Relaxed surfaces of TiCuSi (Pnma)

Miller indices refer to the conventional cell with roughly a = 6.2 Å, b = 3.7 Å, c = 7.1 Å. A slab's termination, or an adsorbate's site, needn't be the most stable one. Unless it was free, the lattice is the bulk crystal's, which may come from another functional.

A (001) slab (4 Cu, 4 Si and 4 Ti atoms), relaxed in RPBE:
12
Lattice="3.771 0 0 0 6.2613 0 0 0 20.9486" pbc="T T F"
Cu 0.943 0.882 7.414
Si 0.943 4.727 7.691
Ti 2.828 3.034 8.266
Ti 2.828 6.074 9.029
Si 0.943 1.64 9.641
Cu 0.943 4.078 10.028
Cu 2.828 2.183 10.921
Si 2.828 4.621 11.308
Ti 0.943 0.188 11.92
Ti 0.943 3.227 12.683
Si 2.828 1.535 13.258
Cu 2.828 5.379 13.534

A (001) slab with H added as an adsorbate (8 Cu, 1 H, 8 Si and 8 Ti atoms), relaxed in RPBE with the first 12 atoms held:
25
Lattice="3.771 6.2613 0 -3.771 6.2613 0 0 0 20.9486" pbc="T T F"
Cu -2.828 7.144 6.164
Cu 0.943 7.144 6.164
Si -2.828 4.727 6.441
Si 0.943 4.727 6.441
Ti -0.943 3.034 7.016
Ti -0.943 9.295 7.016
Ti -0.943 6.074 7.779
Ti 2.828 6.074 7.779
Si 0.943 1.64 8.391
Si 0.943 7.902 8.391
Cu 0.943 4.078 8.778
Cu 0.943 10.34 8.778
Cu -0.943 2.161 9.682
Cu -0.942 8.423 9.682
Si -0.932 4.609 10.034
Si -0.954 10.871 10.034
Ti -2.828 6.403 10.733
Ti 0.943 6.438 10.651
Ti 0.943 3.196 11.442
Ti 0.943 9.535 11.45
Si -0.911 7.802 12.001
Si 2.797 7.802 12.001
H -2.828 5.105 12.335
Cu -0.832 5.367 12.276
Cu 2.717 5.367 12.276

A (001) slab with H added as an adsorbate (8 Cu, 1 H, 8 Si and 8 Ti atoms), relaxed in RPBE with the first 12 atoms held:
25
Lattice="3.771 6.2613 0 -3.771 6.2613 0 0 0 20.9486" pbc="T T F"
Cu -2.828 7.144 6.164
Cu 0.943 7.144 6.164
Si -2.828 4.727 6.441
Si 0.943 4.727 6.441
Ti -0.943 3.034 7.016
Ti -0.943 9.295 7.016
Ti -0.943 6.074 7.779
Ti 2.828 6.074 7.779
Si 0.943 1.64 8.391
Si 0.943 7.902 8.391
Cu 0.943 4.078 8.778
Cu 0.943 10.34 8.778
Cu -0.943 2.184 9.671
Cu -0.943 8.461 9.691
Si -0.943 4.647 10.017
Si -0.943 10.865 10.08
Ti -2.8 6.445 10.641
Ti 0.915 6.445 10.641
Ti 0.812 3.253 11.536
Ti 1.073 9.514 11.536
Si 2.828 7.655 11.934
Si -0.943 7.831 12.005
Cu 2.828 5.293 12.294
Cu -0.943 5.396 12.322
H -0.943 3.793 12.739

A (001) slab (8 Cu, 8 Si and 8 Ti atoms), relaxed in RPBE with the first 12 atoms held:
24
Lattice="3.771 6.2613 0 -3.771 6.2613 0 0 0 20.9486" pbc="T T F"
Cu -2.828 7.144 6.164
Cu 0.943 7.144 6.164
Si -2.828 4.727 6.441
Si 0.943 4.727 6.441
Ti -0.943 3.034 7.016
Ti -0.943 9.295 7.016
Ti -0.943 6.074 7.779
Ti 2.828 6.074 7.779
Si 0.943 1.64 8.391
Si 0.943 7.902 8.391
Cu 0.943 4.078 8.778
Cu 0.943 10.34 8.778
Cu -0.941 2.176 9.672
Cu -0.945 8.437 9.672
Si -0.944 4.614 10.059
Si -0.941 10.875 10.059
Ti -2.828 6.435 10.68
Ti 0.943 6.453 10.654
Ti 0.943 3.214 11.438
Ti 0.943 9.482 11.427
Si -0.94 7.79 12.007
Si 2.825 7.79 12.007
Cu -0.853 5.372 12.284
Cu 2.739 5.372 12.284
